Relaxed structures: amorphous SiO2/HfO2 with an oxide layer of 75% Al and 25% Ta

Each slab has the added oxide between SiO2 below and HfO2 above. Learned potentials melted, quenched and relaxed it. DFT then relaxed only its middle, for up to 12 steps.

A slab (Al6Hf24O110Si24Ta2), relaxed in r2SCAN:
166
Lattice="10.5 0 0 0 10.5 0 0 0 29" pbc="T T F"
O 4.412 6.795 5.331
O 7.144 5.593 5.433
O 6.762 8.245 5.471
O 9.366 8.758 5.48
O 7.743 0.365 5.665
O 1.712 7.989 5.662
Si 6.051 6.814 5.846
O 9.973 4.476 5.914
O 1.966 5.513 5.867
Si 2.872 6.86 6.052
Si 7.913 9.271 6.06
O 7.751 3.126 6.21
Si 8.308 4.665 6.236
O 5.55 1.588 6.341
Si 0.274 8.526 6.299
Si 7.18 1.645 6.54
Si 0.908 4.649 6.773
O 0.64 10.018 6.79
O 3.124 0.401 6.892
O 1.903 3.441 7.296
Si 4.538 0.977 7.459
O 5.881 6.712 7.458
O 10.245 7.582 7.499
O 8.402 5.485 7.633
O 3.268 7.054 7.63
O 7.734 9.245 7.709
Si 1.796 0.036 7.762
O 4.245 4.676 7.834
O 7.498 1.3 8.118
O 0.429 5.288 8.206
Si 4.544 6.226 8.216
Si 3.195 3.532 8.308
Si 9.655 6.299 8.284
O 5.365 10.351 8.309
O 4.045 2.17 8.417
O 1.057 1.199 8.656
Si 6.973 10.341 8.667
O 2.264 9.379 8.807
O 9.361 6.835 9.726
O 2.632 3.882 9.808
O 4.56 6.416 9.802
Si 0.53 0.921 10.208
O 7.16 10.046 10.22
O 9.442 0.711 10.344
Si 2.687 9.711 10.368
O 3.514 0.552 10.822
O 1.195 10.092 10.916
O 0.957 2.207 11.049
O 3.637 8.58 10.973
Si 2.067 3.356 11.232
Si 3.927 7.003 11.166
Si 9.079 7.255 11.234
Si 8.442 10.257 11.193
O 7.581 6.736 11.468
O 9.147 8.848 11.498
O 2.448 6.501 11.565
O 3.336 2.803 12.101
O 10.258 6.583 12.116
Si 3.83 1.269 12.244
O 1.251 4.398 12.156
O 5.005 6.622 12.292
O 5.402 1.131 12.528
Si 1.215 5.974 12.458
O 7.973 0.483 12.551
Si 6.567 6.81 12.736
Si 6.791 1.263 13.339
O 6.677 8.307 13.308
O 3.069 0.634 13.559
O 7.133 2.775 13.592
O 7.073 5.61 13.668
O 1.417 6.309 14.034
Al 7.748 4.19 14.316
O 9.431 3.75 14.629
O 6.596 0.411 14.775
Al 6.445 9.082 14.795
Si 2.181 0.708 14.904
O 1.328 2.118 14.994
O 1.139 10.016 15.088
O 4.838 6.193 15.353
O 4.791 9.304 15.426
O 5.132 2.518 15.771
Ta 10.403 2.926 15.92
Hf 1.028 6.676 15.881
Al 5.066 0.665 15.985
O 7.179 4.376 16.004
Ta 5.098 4.451 16.039
O 7.123 8.129 16.041
O 10.056 8.041 16.077
O 9.544 1.009 16.152
Al 4.466 7.729 16.162
O 3.17 0.785 16.263
Al 10.396 9.865 16.323
O 0.703 4.674 16.406
O 2.674 7.608 16.507
O 3.305 4.367 16.58
Al 8.479 7.913 17.003
O 6.048 0.2 17.485
O 9.087 3.036 17.496
Hf 7.965 1.035 17.577
O 8.851 9.576 17.662
O 1.007 2.596 17.836
O 5.603 5.055 17.8
O 0.902 9.944 17.84
O 8.595 6.355 17.864
O 4.84 7.835 17.906
Hf 7.644 4.511 17.993
Hf 2.083 4.487 18.092
O 0.998 6.42 18.089
Hf 2.331 0.992 18.241
O 6.807 2.628 18.245
Hf 2.644 7.861 18.651
O 3.503 2.617 18.815
O 3.421 9.963 18.782
O 3.299 5.838 18.998
O 9.018 1.035 19.33
Hf 5.286 9.509 19.41
Hf 10.189 2.775 19.5
Hf 10.021 6.334 19.533
Hf 5.176 6.406 19.507
Hf 10.141 9.711 19.505
Hf 5.339 2.713 19.555
O 9.024 4.481 19.608
O 9.145 8.047 19.772
O 1.069 4.35 19.924
O 6.019 0.896 20.044
O 1.098 1.033 19.955
O 6.253 4.548 20.02
O 6.473 7.963 19.971
O 1.136 8.141 19.981
O 3.945 7.976 20.167
O 5.163 2.742 21.65
O 10.417 2.74 21.626
O 5.162 6.241 21.648
O 10.416 6.239 21.626
O 5.162 9.74 21.649
O 10.415 9.74 21.626
O 2.445 2.734 21.835
O 7.69 2.743 21.833
O 2.444 6.236 21.832
O 7.689 6.24 21.834
O 2.445 9.736 21.835
O 7.687 9.741 21.836
Hf 1.33 0.985 22.114
Hf 6.575 0.992 22.131
Hf 1.33 4.485 22.111
Hf 6.575 4.491 22.132
Hf 1.33 7.986 22.111
Hf 6.575 7.99 22.131
Hf 3.91 2.734 23.233
Hf 9.167 2.74 23.213
Hf 3.909 6.235 23.23
Hf 9.167 6.239 23.213
Hf 3.91 9.735 23.233
Hf 9.166 9.739 23.213
O 5.205 0.989 23.605
O 8.019 0.993 23.648
O 10.458 0.99 23.581
O 2.762 4.485 23.648
O 5.206 4.489 23.607
O 8.021 4.492 23.649
O 10.461 4.487 23.581
O 2.762 7.984 23.649
O 5.206 7.986 23.606
O 8.02 7.989 23.648
O 10.459 7.99 23.58
O 2.762 0.984 23.654

A slab (Al6Hf24O110Si24Ta2), relaxed in r2SCAN:
166
Lattice="10.5 0 0 0 10.5 0 0 0 29" pbc="T T F"
O 4.008 6.889 5.333
O 0.987 2.714 5.471
O 1.86 5.415 5.46
O 1.375 8.033 5.517
O 0.278 0.039 5.664
O 5.607 4.732 5.704
O 6.736 7.254 5.718
Si 2.464 6.873 5.93
O 9.162 8.438 5.871
Si 5.41 6.345 6.027
O 5.872 1.86 6.054
Si 0.933 4.253 6.093
O 9.908 4.815 6.198
Si 0.179 8.973 6.17
Si 1.073 1.298 6.323
O 6.916 9.828 6.317
O 2.594 0.757 6.544
Si 6.163 3.413 6.521
O 7.766 3.491 6.539
Si 7.649 8.38 6.509
Si 6.219 0.589 7.051
Si 8.824 4.387 7.339
O 2.664 7.051 7.55
O 1.383 4.031 7.622
O 5.21 6.527 7.626
O 4.829 0.07 7.747
O 0.377 8.959 7.769
O 0.527 1.597 7.853
Si 3.307 0.58 7.999
O 5.564 3.476 8.021
O 8.032 5.595 8.019
O 7.77 8.082 8.119
O 7.292 1.156 8.164
Si 3.836 6.4 8.477
O 3.392 2.081 8.622
Si 0.557 3.048 8.601
O 9.531 3.603 8.579
O 3.46 4.846 8.6
Si 4.21 3.451 8.885
O 2.446 10.055 8.961
Si 7.98 6.827 9.076
Si 1.176 9.078 9.142
Si 7.479 1.598 9.746
O 9.361 6.928 9.86
O 1.373 7.601 9.86
O 4.19 6.859 9.986
O 1.162 3.145 10.088
O 6.809 6.89 10.175
O 8.992 1.366 10.317
O 7.059 3.131 10.252
O 0.329 9.864 10.254
O 4.464 3.342 10.454
O 6.524 0.68 10.737
Si 0.165 6.943 10.79
Si 5.463 6.619 11.003
O 0.442 5.437 11.232
Si 5.82 3.581 11.257
Si 0.851 3.875 11.536
O 5.753 5.152 11.663
Si 0.564 9.535 11.819
Si 9.455 1.546 11.891
O 10.442 8.02 12.025
O 10.084 3.006 12.101
O 5.047 7.659 12.187
Si 6.578 1.118 12.313
O 2.129 9.359 12.292
O 10.422 0.36 12.475
O 5.813 2.545 12.514
O 2.033 3.884 12.589
O 8.107 1.408 12.787
Ta 3.378 8.113 13.032
O 2.564 6.543 13.264
O 6.101 10.402 13.26
Al 2.085 4.895 14.022
O 8.875 9.535 14.447
O 0.517 5.108 14.697
O 3.733 8.649 14.728
Ta 7.08 9.809 14.819
O 3.471 4.575 15.047
O 6.241 8.23 15.18
O 3.501 1.307 15.255
O 6.263 0.671 15.879
O 8.807 6.92 15.912
Al 4.92 1.87 15.968
Al 10.207 5.812 15.986
O 5.644 6.138 15.965
Al 4.615 7.806 16.022
Al 2.006 1.322 16.08
O 5.585 3.507 16.062
Hf 9.969 8.904 16.059
Si 4.554 4.91 16.159
O 0.881 10.36 16.212
O 1.332 2.912 16.324
O 0.719 7.289 16.303
O 3.444 6.659 16.595
O 7.825 9.323 16.818
Hf 7.174 7.045 16.965
Al 1.999 6.965 17.445
O 10.005 4.936 17.576
O 5.171 8.706 17.598
O 2.515 1.114 17.81
O 5.018 1.657 17.839
O 4.511 4.65 17.823
O 7.36 5.146 17.816
O 7.539 1.806 17.938
Hf 6.46 0.022 17.994
O 10.119 8.956 18.023
Hf 0.921 3.501 18.105
Hf 6.306 3.452 18.243
O 10.438 1.638 18.274
O 2.269 8.457 18.351
O 1.927 5.538 18.503
Hf 1.108 10.323 18.504
O 7.675 7.31 18.918
Hf 3.659 1.57 19.44
Hf 8.885 5.209 19.352
Hf 3.916 8.739 19.441
Hf 8.883 1.729 19.497
O 2.456 3.221 19.482
Hf 3.554 5 19.536
O 7.793 10.335 19.475
Hf 8.977 8.629 19.597
O 7.718 3.515 19.738
O 5.138 10.393 19.779
O 4.997 3.371 19.943
O 10.182 3.579 19.903
O 4.493 6.86 19.911
O 2.587 10.375 19.94
O 10.029 6.862 20.01
O 10.267 10.387 20.072
O 3.783 1.649 21.634
O 9.034 1.652 21.623
O 3.783 5.148 21.634
O 9.037 5.154 21.62
O 3.779 8.656 21.635
O 9.033 8.663 21.62
O 6.311 1.65 21.828
O 1.065 1.653 21.826
O 1.066 5.15 21.822
O 6.311 5.153 21.82
O 1.063 8.655 21.827
O 6.309 8.653 21.821
Hf 5.198 3.401 22.114
Hf 10.451 3.401 22.105
Hf 5.197 6.902 22.115
Hf 10.453 6.902 22.103
Hf 5.195 10.402 22.117
Hf 10.449 10.405 22.108
Hf 2.535 1.65 23.22
Hf 7.789 1.651 23.211
Hf 2.534 5.148 23.218
Hf 7.788 5.153 23.205
Hf 2.533 8.652 23.221
Hf 7.786 8.653 23.206
O 1.387 3.402 23.641
O 3.831 3.397 23.59
O 6.642 3.405 23.636
O 9.082 3.403 23.576
O 1.39 6.899 23.636
O 3.832 6.9 23.59
O 6.643 6.904 23.634
O 9.084 6.905 23.573
O 1.387 10.403 23.641
O 3.831 10.401 23.596
O 6.641 10.4 23.639
O 9.082 10.405 23.583

A slab (Al6Hf24O110Si24Ta2), relaxed in r2SCAN:
166
Lattice="10.5 0 0 0 10.5 0 0 0 29" pbc="T T F"
O 7.545 0.778 5.303
O 10.329 0.141 5.419
O 1.851 8.677 5.531
O 4.796 1.503 5.646
O 2.401 5.958 5.748
O 2.276 0.732 5.797
O 6.737 3.185 5.815
Si 8.825 0.057 6.031
O 4.416 7.71 6.032
O 8.548 8.969 6.026
Si 6.364 1.635 6.06
Si 1.202 10.078 6.124
O 6.147 5.694 6.226
Si 2.773 7.508 6.184
O 2.776 3.269 6.307
Si 3.366 1.736 6.413
Si 2.027 4.667 6.716
O 0.393 4.509 6.763
Si 6.69 4.343 6.927
O 9.346 6.672 6.967
Si 5.548 6.995 6.988
Si 8.456 7.984 7.292
O 8.212 4.478 7.47
O 6.854 7.806 7.5
O 8.913 0.657 7.563
O 6.475 1.238 7.642
Si 9.656 5.201 7.578
O 0.888 9.844 7.714
O 2.497 7.604 7.783
O 3.584 1.217 7.929
O 5.593 3.934 8.069
O 2.55 5.073 8.204
O 4.798 6.534 8.348
Si 7.773 1.135 8.625
O 9.142 8.653 8.596
Si 3.217 6.475 8.694
Si 0.05 9.358 9.017
O 10.115 5.268 9.126
O 8.278 2.539 9.254
Si 3.963 1.113 9.474
Si 5.349 3.626 9.657
O 0.753 8.088 9.703
O 7.665 0.027 9.78
O 5.284 2.013 9.809
O 4.292 10.175 10.133
O 0.043 0.018 10.168
O 2.702 1.816 10.199
O 3.953 4.151 10.302
O 2.811 6.721 10.255
O 1.233 3.83 10.581
O 6.627 4.083 10.564
Si 10.475 4.806 10.615
Si 7.915 3.114 10.719
Si 2.697 3.27 10.912
Si 1.417 7.305 10.901
O 9.155 4.042 11.339
Si 7.689 0.171 11.391
O 0.418 6.118 11.428
O 7.686 1.782 11.607
Si 4.797 10.07 11.704
Al 0.364 0.563 11.81
O 6.389 9.881 11.849
O 1.568 8.318 12.157
O 8.954 9.967 12.263
O 4.143 8.786 12.376
O 4.45 0.938 12.475
O 2.847 3.008 12.493
O 1.912 0.456 12.603
O 10.231 1.923 12.618
Si 3.048 1.484 13.107
Si 2.836 8.302 13.181
Al 9.259 3.088 13.353
O 3.086 6.696 13.401
O 9.39 7.568 13.618
Si 8.88 9.122 13.725
O 7.641 2.954 13.819
O 9.986 4.386 14.32
O 7.433 9.129 14.348
O 2.667 9.027 14.607
O 3.279 1.683 14.687
O 4.883 4.389 14.662
O 9.922 9.928 14.721
Al 6.586 3.827 14.814
O 7.377 5.422 14.762
Ta 9.021 6.214 14.935
Hf 3.773 5.972 15.013
O 2.392 4.45 15.37
O 4.962 7.696 15.555
Hf 3.844 3.03 16.023
Hf 0.615 3.842 16.044
O 9.914 2.079 16.063
O 5.955 2.775 16.091
Al 3.457 8.576 16.08
O 10.403 5.832 16.237
Hf 6.67 8.647 16.166
O 8.405 7.337 16.316
Ta 9.896 0.26 16.415
O 6.037 10.45 16.372
O 2.745 6.985 16.52
O 1.968 2.369 16.951
Al 6.109 1.436 17.202
O 8.505 9.959 17.368
O 0.911 10.307 17.363
O 3.678 9.594 17.489
O 3.918 4.51 17.637
O 8.392 4.529 17.747
O 4.417 1.823 17.85
O 0.928 4.602 17.963
Hf 2.582 0.775 18.095
Hf 9.612 6.02 18.224
O 6.255 8.312 18.158
Hf 2.539 6.063 18.316
O 7.089 1.835 18.544
O 0.931 7.288 18.848
O 9.81 2.23 19.185
O 3.89 7.083 19.228
O 8.557 7.322 19.171
Hf 8.035 3.348 19.292
Hf 4.335 3.466 19.349
Hf 4.606 8.85 19.253
Hf 7.959 9.128 19.292
Hf 0.861 3.282 19.524
O 2.553 2.081 19.612
Al 0.892 8.831 19.727
O 6.122 4.237 19.813
O 2.49 9.787 19.752
O 2.719 4.675 19.919
O 9.784 4.779 19.932
O 9.859 9.732 19.862
O 6.177 9.97 19.975
O 0.942 3.469 21.546
O 4.443 3.468 21.544
O 7.946 3.47 21.542
O 0.935 8.72 21.539
O 4.444 8.718 21.539
O 7.954 8.72 21.539
O 0.942 0.747 21.733
O 4.444 0.744 21.735
O 7.945 0.747 21.73
O 0.941 5.995 21.735
O 4.442 5.993 21.736
O 7.943 5.996 21.731
Hf 2.69 4.879 22.029
Hf 6.193 4.88 22.026
Hf 9.691 4.878 22.026
Hf 2.69 10.133 22.022
Hf 6.196 10.131 22.02
Hf 9.693 10.128 22.024
Hf 0.942 2.213 23.128
Hf 4.444 2.215 23.125
Hf 7.945 2.214 23.124
Hf 0.94 7.467 23.123
Hf 4.443 7.466 23.122
Hf 7.945 7.466 23.122
O 2.693 1.067 23.549
O 6.194 1.066 23.548
O 2.693 3.509 23.501
O 6.195 3.508 23.497
O 9.689 3.506 23.5
O 6.193 6.318 23.549
O 2.689 8.759 23.49
O 6.196 8.758 23.49
O 9.694 8.758 23.502
O 9.693 1.063 23.551
O 2.691 6.319 23.551
O 9.69 6.314 23.551

A slab (Al6Hf24O110Si24Ta2), relaxed in r2SCAN:
166
Lattice="10.5 0 0 0 10.5 0 0 0 29" pbc="T T F"
O 3.939 5.173 5.405
O 6.318 6.711 5.382
O 1.421 1.264 5.636
O 8.316 8.392 5.561
O 9.181 1.003 5.702
O 1.202 4.577 5.701
O 3.978 0.631 5.837
O 0.269 9.429 5.837
O 8.992 4.563 5.899
O 10.44 6.802 5.908
O 5.67 9.144 5.869
O 6.534 1.057 6.061
Si 5.37 5.598 6.074
Si 6.825 8.054 6.143
Si 0.126 0.5 6.22
O 6.305 4.277 6.23
Si 2.709 4.539 6.293
Si 9.786 8.22 6.267
Si 10.389 5.257 6.381
Si 5.329 0.082 6.511
Si 2.78 1.459 6.505
O 3.137 3.019 6.59
Si 7.97 1.132 6.784
Si 7.769 4.099 6.889
O 8.038 2.604 7.419
O 4.993 6.322 7.474
O 2.613 5.385 7.677
O 0.086 0.824 7.832
O 7.034 8.044 7.772
O 9.595 8.329 7.882
O 8.042 10.459 7.896
O 2.591 0.856 8.006
O 10.423 5.112 8.016
O 5.168 0.045 8.134
O 7.86 4.992 8.238
Si 3.793 6.082 8.518
Si 8.206 8.943 8.461
Si 1.27 0.757 8.933
O 3.21 7.564 8.886
Si 9.235 4.966 9.108
Si 4.985 0.108 9.716
O 1.422 2.199 9.691
O 9.797 3.653 9.931
O 4.286 5.339 9.871
O 5.319 1.638 10.136
O 8.368 8.97 10.056
O 3.55 9.937 10.071
O 0.789 10.358 10.185
Si 3.249 8.357 10.295
O 8.611 5.742 10.448
O 6.004 9.688 10.574
Si 0.623 3.156 10.705
O 7.09 3.51 10.775
O 7.792 0.944 11.026
Si 6.564 2.032 11.12
O 4.508 7.665 11.119
Si 7.512 9.834 11.126
O 1.584 4.246 11.316
Si 4.689 6.062 11.276
O 2.01 8.058 11.251
Si 7.576 4.927 11.44
Si 0.762 0.462 11.707
O 6.197 5.763 11.69
O 0.152 2.044 11.955
O 2.218 0.49 12.379
O 3.541 5.805 12.439
O 10.254 10.043 12.542
O 6.002 1.854 12.618
O 7.783 9.251 12.621
Al 2.674 7.391 12.716
Al 2.437 4.328 12.855
O 8.173 4.629 12.899
O 3.838 3.316 13.149
O 1.467 6.657 13.734
O 3.342 8.698 13.678
Si 5.039 2.492 13.756
Ta 9.215 9.231 13.909
Al 0.076 2.675 14.034
O 1.184 3.921 13.964
Hf 2.628 10.369 14.168
Al 7.664 4.019 14.419
O 4.346 1.175 14.577
O 0.883 1.206 14.693
O 6.096 3.281 14.71
O 8.632 7.595 14.775
O 0.709 8.937 14.758
O 9.051 3.017 15.017
Si 1.296 7.423 15.116
O 8.677 10.453 15.106
O 7.811 5.116 15.88
O 0.179 6.68 16.09
O 2.596 7.406 16.062
Al 4.732 0.676 16.258
O 6.194 10.24 16.28
Ta 8.875 6.701 16.444
O 2.992 0.032 16.463
Hf 1.179 1.188 16.651
O 2.352 2.805 16.734
Hf 7.96 10.319 17.073
Hf 8.555 3.489 17.184
O 10.234 10.311 17.395
O 10.292 2.509 17.483
O 8.72 8.272 17.539
O 7.693 1.723 17.649
O 4.786 1.815 17.625
O 4.405 5.337 17.752
O 9.381 5.271 17.803
Hf 3.206 7.064 17.882
O 4.354 8.781 17.865
Hf 3.081 3.745 18.225
O 1.889 5.578 18.317
Al 3.075 10.026 18.448
O 6.922 3.811 18.649
O 1.878 8.615 18.642
O 1.846 0.819 18.706
O 6.723 7.025 18.918
Hf 10.423 8.904 18.981
O 6.867 10.315 18.982
Hf 6.05 1.871 19.082
Hf 0.226 5.153 19.345
Hf 5.749 5.357 19.282
Hf 0.257 1.843 19.406
Hf 5.698 8.721 19.351
O 1.577 3.442 19.532
O 4.537 3.465 19.738
O 9.979 7.039 19.736
O 9.522 3.497 19.803
O 4.287 6.994 19.813
O 4.272 10.421 19.768
O 9.707 0.067 19.854
O 0.344 1.76 21.428
O 5.594 1.76 21.43
O 0.344 5.269 21.426
O 5.594 5.265 21.43
O 0.346 8.767 21.427
O 5.595 8.766 21.43
O 3.067 1.77 21.623
O 8.316 1.771 21.623
O 3.067 5.269 21.624
O 8.315 5.269 21.622
O 3.067 8.768 21.623
O 8.318 8.768 21.623
Hf 4.182 0.019 21.913
Hf 9.432 0.019 21.911
Hf 4.181 3.52 21.916
Hf 9.43 3.521 21.913
Hf 4.182 7.02 21.913
Hf 9.432 7.019 21.911
Hf 1.596 1.766 23.012
Hf 6.847 1.767 23.014
Hf 1.595 5.268 23.012
Hf 6.847 5.268 23.014
Hf 1.596 8.768 23.012
Hf 6.848 8.767 23.013
O 0.303 0.019 23.384
O 2.744 0.018 23.436
O 5.554 0.02 23.386
O 7.995 0.018 23.436
O 0.304 3.52 23.382
O 2.744 3.518 23.44
O 5.553 3.518 23.387
O 7.995 3.52 23.44
O 0.303 7.02 23.384
O 2.744 7.018 23.438
O 5.553 7.022 23.386
O 7.995 7.017 23.438

A slab (Al6Hf24O110Si24Ta2), relaxed in r2SCAN:
166
Lattice="10.5 0 0 0 10.5 0 0 0 29" pbc="T T F"
O 1.486 5.811 5.225
O 1.448 0.438 5.519
O 2.027 2.975 5.481
O 0.643 8.482 5.582
O 9.312 0.175 5.9
O 3.98 1.221 5.897
Si 1.259 4.335 5.939
O 10.128 4.132 5.978
O 6.756 0.891 6.062
Si 1.515 7.2 6.135
O 5.111 9.277 6.143
Si 0.287 9.986 6.141
Si 2.407 1.551 6.215
O 3.102 7.544 6.348
Si 5.26 0.381 6.467
Si 8.188 0.898 6.874
Si 4.492 8.036 7.026
O 8.543 2.497 7.201
Si 9.067 4.085 7.234
O 7.865 5.227 7.155
O 5.612 6.841 7.222
O 1.867 4.511 7.442
O 0.76 6.857 7.541
O 2.063 1.444 7.845
O 0.387 9.993 7.764
Si 6.961 6.324 8.02
O 5.217 0.581 8.068
O 8.077 10.421 8.219
Si 0.943 5.465 8.362
O 10.018 4.666 8.485
O 7.754 7.709 8.453
O 4.125 8.691 8.483
Si 0.948 0.635 8.766
Si 7.744 9.172 9.18
Si 4.861 9.972 9.176
O 6.673 5.335 9.311
O 10.388 1.756 9.399
O 1.6 5.879 9.753
O 6.277 9.453 9.789
O 1.448 10.328 10.044
O 5.898 2.962 10.345
O 8.889 9.151 10.325
O 8.566 3.585 10.425
Si 7.037 4.159 10.357
O 3.949 10.317 10.44
Si 9.976 2.675 10.7
Si 2.552 9.7 11.028
O 0.838 3.499 11.137
Si 1.462 6.746 11.124
O 2.396 8.068 11.051
O 7.767 6.972 11.255
O 10.404 7.145 11.35
Si 8.993 7.982 11.437
O 3.601 3.691 11.681
Si 5.179 3.32 11.793
O 6.329 4.675 11.857
O 9.575 1.785 11.983
Si 2.036 4.011 12.144
O 1.917 5.637 12.241
O 2.434 10.285 12.493
Al 6.828 6.325 12.58
O 5.494 2.28 12.942
O 9.01 8.564 12.967
O 5.543 7.305 13.079
O 7.767 0.579 13.546
Si 9.148 1.565 13.527
O 1.797 3.295 13.587
O 8.22 6.016 13.651
Al 3.311 10.325 13.934
Al 6.151 1.097 14.027
Al 9.654 7.101 14.032
O 0.83 7.742 14.014
O 5.098 10.168 13.993
O 10.063 0.512 14.331
O 8.801 2.965 14.267
Al 5.119 8.352 14.327
Al 8.858 9.728 14.469
O 3.299 8.564 14.566
O 6.27 4.736 14.792
O 2.8 1.119 14.917
Si 2.502 2.692 14.926
O 3.957 3.44 15.048
O 10.088 5.626 15.14
Hf 8.257 4.645 15.177
Si 1.876 8.005 15.152
O 9.062 8.15 15.35
O 6.386 1.813 15.704
O 5.888 8.011 15.816
O 7.81 10.149 16.057
Ta 5.373 3.885 16.19
O 1.919 6.694 16.165
O 1.771 3.062 16.327
O 1.538 9.172 16.285
O 8.131 6.157 16.835
Hf 7.504 8.148 16.834
Si 7.336 1.002 16.864
Hf 10.163 6.431 16.948
O 7.202 3.834 17.009
O 4.599 5.381 17.236
O 8.661 1.587 17.65
O 4.552 2.957 17.817
O 9.503 8.166 17.794
O 9.879 4.651 17.946
Hf 2.942 6.383 17.868
Ta 2.229 9.846 17.911
O 0.961 0.817 18.003
O 3.631 8.309 18.006
O 6.336 0.61 18.064
O 3.494 0.758 18.089
Hf 2.401 2.545 18.117
O 2.46 4.576 18.719
O 1.004 6.611 18.704
O 6.769 8.394 18.669
Hf 7.841 4.413 18.827
Hf 9.878 1.35 19.224
O 6.44 5.681 19.3
Hf 5.13 1.344 19.401
Hf 4.832 4.485 19.425
O 1.466 9.138 19.419
O 0.945 2.753 19.512
Hf 5.1 8.166 19.532
O 6.378 3.097 19.585
Hf 0.452 4.72 19.627
Hf 10.201 8.175 19.594
O 3.927 6.428 19.883
O 9.072 3.147 19.995
O 9.326 6.269 20.036
O 9.314 10.009 19.969
O 3.745 2.766 20.082
O 4.402 9.947 20.052
O 5.144 1.157 21.664
O 10.391 1.167 21.652
O 5.148 4.66 21.661
O 10.393 4.664 21.655
O 5.148 8.152 21.667
O 10.395 8.161 21.656
O 2.617 1.153 21.848
O 2.618 4.652 21.85
O 7.863 1.167 21.856
O 7.866 4.669 21.861
O 2.622 8.151 21.855
O 7.866 8.164 21.859
Hf 3.734 2.904 22.141
Hf 8.979 2.917 22.14
Hf 3.736 6.401 22.145
Hf 8.981 6.416 22.145
Hf 3.734 9.903 22.146
Hf 8.979 9.916 22.139
Hf 1.144 1.155 23.236
Hf 6.395 1.162 23.249
Hf 1.145 4.653 23.239
Hf 1.146 8.153 23.24
Hf 6.395 4.662 23.251
Hf 6.397 8.16 23.254
O 5.101 2.912 23.618
O 10.351 2.912 23.612
O 5.098 6.404 23.627
O 10.349 6.411 23.618
O 5.098 9.909 23.625
O 10.348 9.916 23.61
O 2.293 2.901 23.663
O 7.544 2.914 23.671
O 2.29 6.4 23.664
O 7.543 6.416 23.677
O 2.289 9.902 23.663
O 7.541 9.914 23.668
